Relaxed structures: Ag(111) on Mo2C(101) (ζ-Fe2N structure)

The metal film is strained to fit the substrate, and the learned potential PET-MAD placed it. DFT then relaxed the substrate's upper half and the film's two nearest planes, with the rest of the film rigid.

The strained film alone (48 Ag atoms), relaxed in r2SCAN+rVV10:
48
Lattice="0 6.0399 0 -14.0395 0 0 0 0 29.5468" pbc="T T F"
Ag -13.118 0.881 16.813
Ag -8.442 0.884 16.812
Ag -3.76 0.885 16.823
Ag -10.781 2.39 16.81
Ag -6.106 2.393 16.821
Ag -1.413 2.393 16.81
Ag -13.116 3.902 16.814
Ag -8.443 3.903 16.814
Ag -3.76 3.906 16.825
Ag -10.781 5.413 16.817
Ag -6.106 5.413 16.818
Ag -1.415 5.413 16.812
Ag -10.174 0.883 19.188
Ag -5.491 0.884 19.185
Ag -0.815 0.883 19.184
Ag -12.513 2.392 19.184
Ag -7.835 2.391 19.184
Ag -3.156 2.392 19.174
Ag -10.174 3.902 19.188
Ag -5.491 3.903 19.185
Ag -0.815 3.902 19.184
Ag -12.514 5.413 19.184
Ag -7.835 5.413 19.186
Ag -3.156 5.412 19.184
Ag -13.119 0.884 21.552
Ag -8.439 0.884 21.552
Ag -3.76 0.884 21.552
Ag -10.779 2.394 21.552
Ag -6.099 2.394 21.552
Ag -1.42 2.394 21.552
Ag -13.119 3.903 21.552
Ag -8.439 3.903 21.552
Ag -3.76 3.903 21.552
Ag -10.779 5.413 21.552
Ag -6.099 5.413 21.552
Ag -1.42 5.413 21.552
Ag -11.559 0.883 23.905
Ag -6.879 0.883 23.905
Ag -2.2 0.883 23.905
Ag -13.899 2.393 23.905
Ag -9.219 2.393 23.905
Ag -4.54 2.393 23.905
Ag -11.559 3.903 23.905
Ag -6.879 3.903 23.905
Ag -2.2 3.903 23.905
Ag -13.899 5.413 23.905
Ag -9.219 5.413 23.905
Ag -4.54 5.413 23.905

The substrate's slab alone (24 C and 48 Mo atoms), relaxed in r2SCAN+rVV10:
72
Lattice="0 6.0399 0 -14.0395 0 0 0 0 29.5468" pbc="T T F"
C -11.748 2.273 5.515
C -4.729 2.273 5.515
Mo -13.114 3.778 5.5
Mo -6.095 3.778 5.5
C -11.745 5.299 5.513
C -4.725 5.299 5.513
C -8.303 0.702 5.688
C -1.283 0.702 5.688
Mo -13.255 0.759 5.655
Mo -6.236 0.759 5.655
Mo -10.371 0.756 6.053
Mo -3.352 0.756 6.053
Mo -10.419 3.776 6.266
Mo -3.399 3.776 6.266
Mo -8.244 2.311 7.119
Mo -1.224 2.311 7.119
Mo -8.212 5.34 7.238
Mo -1.192 5.34 7.238
C -13.79 3.784 7.381
C -6.771 3.784 7.381
Mo -12.329 2.242 7.677
Mo -5.309 2.242 7.677
Mo -12.323 5.309 7.677
Mo -5.303 5.309 7.677
Mo -10.096 0.716 8.804
Mo -3.076 0.716 8.804
Mo -10.127 3.813 8.815
Mo -3.107 3.813 8.815
C -12.168 0.739 9.147
C -5.149 0.739 9.147
C -8.659 2.281 9.147
C -1.639 2.281 9.147
Mo -7.227 0.736 9.407
Mo -0.207 0.736 9.407
Mo -7.194 3.756 9.443
Mo -0.174 3.756 9.443
Mo -12.048 2.297 10.595
Mo -5.028 2.297 10.595
Mo -11.993 5.329 10.619
Mo -4.974 5.329 10.619
C -10.594 3.776 10.936
C -3.574 3.776 10.936
C -7.062 5.282 10.872
C -0.042 5.282 10.872
Mo -9.135 5.294 11.14
Mo -2.115 5.294 11.14
Mo -9.164 2.252 11.163
Mo -2.144 2.252 11.163
Mo -13.944 0.692 12.394
Mo -6.925 0.692 12.394
Mo -13.979 3.797 12.398
Mo -6.96 3.797 12.398
C -8.999 0.715 12.645
C -1.979 0.715 12.645
C -12.528 2.264 12.639
C -5.508 2.264 12.639
Mo -11.059 0.737 12.88
Mo -4.039 0.737 12.88
Mo -11.03 3.712 12.981
Mo -4.011 3.712 12.981
Mo -8.764 2.446 13.834
Mo -1.744 2.446 13.834
Mo -8.945 5.199 14.031
Mo -1.925 5.199 14.031
Mo -12.95 5.332 14.387
C -10.928 5.324 14.413
Mo -5.931 5.332 14.387
C -3.908 5.324 14.413
Mo -13.183 2.263 14.516
Mo -6.163 2.263 14.516
C -7.424 3.877 14.704
C -0.405 3.877 14.704

The strained film alone (48 Ag atoms), relaxed in r2SCAN+rVV10:
48
Lattice="0 6.0399 0 -14.0395 0 0 0 0 29.5468" pbc="T T F"
Ag -11.906 0.825 16.92
Ag -7.226 0.825 16.92
Ag -2.546 0.825 16.92
Ag -9.566 2.335 16.92
Ag -4.886 2.335 16.92
Ag -0.206 2.335 16.92
Ag -11.906 3.845 16.92
Ag -7.226 3.845 16.92
Ag -2.546 3.845 16.92
Ag -9.566 5.355 16.92
Ag -4.886 5.355 16.92
Ag -0.206 5.355 16.92
Ag -10.187 0.826 19.285
Ag -5.507 0.826 19.285
Ag -0.828 0.826 19.285
Ag -12.527 2.336 19.285
Ag -7.847 2.336 19.285
Ag -3.167 2.336 19.285
Ag -10.187 3.846 19.285
Ag -5.507 3.846 19.285
Ag -0.828 3.846 19.285
Ag -12.527 5.356 19.285
Ag -7.847 5.356 19.285
Ag -3.167 5.356 19.285
Ag -13.147 0.827 21.648
Ag -8.467 0.827 21.648
Ag -3.788 0.827 21.648
Ag -10.807 2.337 21.648
Ag -6.128 2.337 21.648
Ag -1.448 2.337 21.648
Ag -13.147 3.847 21.648
Ag -8.467 3.847 21.648
Ag -3.788 3.847 21.648
Ag -10.807 5.357 21.648
Ag -6.128 5.357 21.648
Ag -1.448 5.357 21.648
Ag -11.587 0.827 24
Ag -6.907 0.827 24
Ag -2.228 0.827 24
Ag -13.927 2.337 24
Ag -9.247 2.337 24
Ag -4.568 2.337 24
Ag -11.587 3.847 24
Ag -6.907 3.847 24
Ag -2.228 3.847 24
Ag -13.927 5.357 24
Ag -9.247 5.357 24
Ag -4.568 5.357 24
